Relaxed surfaces of CuBe2AlSe4 (I-4)

Miller indices refer to the conventional cell with roughly a = 5.4 Å, c = 10.6 Å. A slab's termination, or an adsorbate's site, needn't be the most stable one. Unless it was free, the lattice is the bulk crystal's, which may come from another functional.

A (102) slab (6 Al, 12 Be, 6 Cu and 24 Se atoms), relaxed in r2SCAN with the first 16 atoms held:
48
Lattice="5.3775 0 0 0 15.1418 0 0 0 23.7904" pbc="T T F"
Se 4.029 13.303 10.855
Se 4.166 1.869 10.96
Be 0 3.751 10.956
Se 4.038 5.543 11.042
Al 0 7.537 10.956
Se 3.9 9.433 10.966
Cu 0 11.322 10.956
Be 0 15.108 10.956
Se 1.34 3.822 12.748
Cu 2.689 1.842 12.848
Be 2.689 5.627 12.848
Be 2.689 9.412 12.848
Al 2.689 13.198 12.848
Se 1.477 7.53 12.852
Se 1.349 11.204 12.935
Se 1.211 15.094 12.858
Se 4.178 5.704 6.864
Se 3.922 2.099 6.967
Se 3.871 13.212 7.097
Se 3.929 9.307 7.206
Cu 4.951 0.105 7.623
Be 4.976 3.881 7.633
Be 5.018 7.453 7.662
Al 4.957 11.321 7.863
Cu 2.899 5.629 8.882
Al 2.726 1.89 8.986
Se 1.36 7.564 8.992
Be 2.736 13.305 9.003
Se 1.252 3.82 9.097
Be 2.655 9.38 9.059
Se 1.551 11.336 9.107
Se 1.36 15.044 9.139
Se 4.043 9.441 14.645
Al 5.358 3.708 14.739
Se 3.965 5.679 14.722
Se 4.063 1.714 14.8
Be 5.369 11.336 14.816
Se 4.152 13.193 14.758
Be 0.077 15.046 14.844
Cu 0.213 7.571 14.947
Be 2.325 1.775 16.079
Al 2.135 9.288 16.07
Be 2.36 5.568 16.155
Cu 2.254 13.157 16.156
Se 1.246 0.06 16.674
Se 1.393 3.702 16.672
Se 1.048 11.216 16.752
Se 1.417 7.284 17.027

A (110) slab (6 Al, 12 Be, 6 Cu and 24 Se atoms), relaxed in r2SCAN:
48
Lattice="7.6049 0 0 0 10.6585 0 0 0 25.5474" pbc="T T F"
Se 3.768 9.549 6.823
Se 7.535 4.058 6.919
Be 7.071 2.4 7.975
Al 3.692 7.918 8.36
Be 3.724 0.042 8.624
Se 2.031 1.463 8.727
Be 0.026 5.039 8.75
Se 5.814 6.701 8.856
Se 5.541 1.37 9.034
Se 1.708 6.683 9.028
Cu 0.047 0.417 9.297
Cu 3.783 5.643 9.434
Se 3.701 9.266 10.649
Al 1.897 2.58 10.793
Se 7.525 3.973 10.756
Be 5.725 2.611 10.857
Be 1.855 7.889 10.891
Al 5.724 7.932 10.892
Se 0.095 9.306 10.929
Se 3.894 3.923 11.015
Se 5.808 1.273 12.661
Cu 7.604 5.321 12.743
Se 1.999 6.603 12.728
Se 1.803 1.274 12.82
Be 3.793 5.268 12.794
Be 0.009 10.597 12.753
Cu 3.804 10.65 12.804
Se 5.599 6.602 12.886
Se 7.513 9.252 14.533
Se 3.708 3.977 14.618
Be 1.947 2.56 14.656
Al 5.684 2.602 14.655
Be 5.683 7.94 14.691
Al 1.905 7.909 14.754
Se 3.883 9.302 14.791
Se 0.101 3.937 14.898
Cu 0.02 0.314 16.114
Cu 3.755 5.746 16.25
Se 2.095 1.354 16.519
Se 5.866 6.699 16.513
Se 5.594 1.372 16.691
Se 1.771 6.792 16.82
Be 3.776 10.368 16.797
Be 0.079 5.372 16.923
Al 0.11 2.589 17.188
Be 4.337 7.729 17.572
Se 3.873 9.387 18.628
Se 0.034 4.219 18.724

A (103) slab (8 Al, 16 Be, 8 Cu and 32 Se atoms), relaxed in r2SCAN with the first 22 atoms held:
64
Lattice="10.0347 0 0 2.8817 10.3617 0 0 0 25.9972" pbc="T T F"
Se 1.375 0.875 11.152
Se 2.816 6.056 11.152
Be 4.271 4.394 11.516
Be 5.712 9.575 11.516
Se 4.866 0.038 11.952
Se 6.306 5.219 11.952
Al 7.848 3.399 12.258
Al 9.288 8.58 12.258
Se 10.033 4.325 12.639
Se 11.474 9.505 12.639
Cu 1.389 2.404 12.999
Cu 2.83 7.585 12.999
Se 3.641 3.178 13.288
Se 5.082 8.359 13.288
Be 4.966 1.41 13.74
Be 6.407 6.591 13.74
Se 7.087 2.077 14.116
Se 8.528 7.258 14.116
Be 8.542 0.415 14.481
Be 9.983 5.596 14.481
Se 0.543 1.24 14.917
Se 1.984 6.421 14.917
Se 2.48 0.967 7.26
Se 3.776 5.99 7.298
Cu 3.434 10.329 7.797
Se 7.212 4.814 7.923
Se 8.633 10.031 7.878
Be 5.114 4.65 8.268
Be 6.562 9.801 8.286
Se 10.626 4.105 8.893
Be 8.521 3.569 8.991
Be 9.844 8.725 8.955
Se 12.01 9.146 9.036
Al 2.099 2.27 9.234
Al 3.594 7.268 9.174
Se 4.341 3.088 9.715
Se 5.772 8.281 9.703
Cu 5.672 1.036 9.848
Cu 7.107 6.22 9.846
Se 7.909 1.948 10.348
Se 9.339 7.134 10.352
Be 10.77 5.361 10.713
Be 9.314 0.223 10.783
Al 3.483 4.578 15.237
Al 4.96 9.799 15.178
Se 4.306 0.258 15.611
Se 5.75 5.426 15.598
Cu 7.086 3.383 16.174
Cu 8.516 8.571 16.17
Se 9.323 4.387 16.267
Se 10.767 9.563 16.262
Be 10.768 2.65 16.752
Be 12.11 7.689 16.794
Be 4.374 1.901 17.007
Be 5.949 6.998 17.045
Se 4.259 8.391 17.044
Se 2.81 3.366 17.183
Al 7.957 1.183 17.576
Al 9.497 6.332 17.665
Se 6.09 2.424 18.181
Se 7.604 7.593 18.208
Cu 3.71 10.248 18.195
Se 9.914 1.856 18.698
Se 11.459 6.874 18.67

A (101) slab (3 Al, 6 Be, 3 Cu and 12 Se atoms), relaxed in r2SCAN with the first 8 atoms held:
24
Lattice="5.3775 0 0 -2.6887 5.9691 0 0 0 27.9347" pbc="T T F"
Se 1.211 1.758 11.871
Al 0 5.926 12.463
Se -1.34 4.062 13.177
Be 0 2.336 13.663
Se 4.166 0.551 14.264
Be 2.689 4.715 14.863
Se 1.34 2.971 15.341
Cu 2.689 1.125 16.064
Se 1.287 4.308 7.051
Al 2.278 2.63 8.196
Se 1.279 0.516 8.301
Be 0.054 4.84 8.742
Se -1.132 2.983 9.466
Be 0.001 1.11 10.005
Se 1.326 5.397 10.572
Cu 2.697 3.528 11.189
Se -1.473 5.313 16.703
Al -0.011 3.51 17.22
Se 4.082 1.59 17.991
Be -2.579 5.866 18.554
Se 1.577 3.993 19.03
Be 2.371 1.961 19.247
Cu -0.081 5.011 20.118
Se 1.12 0.665 20.39
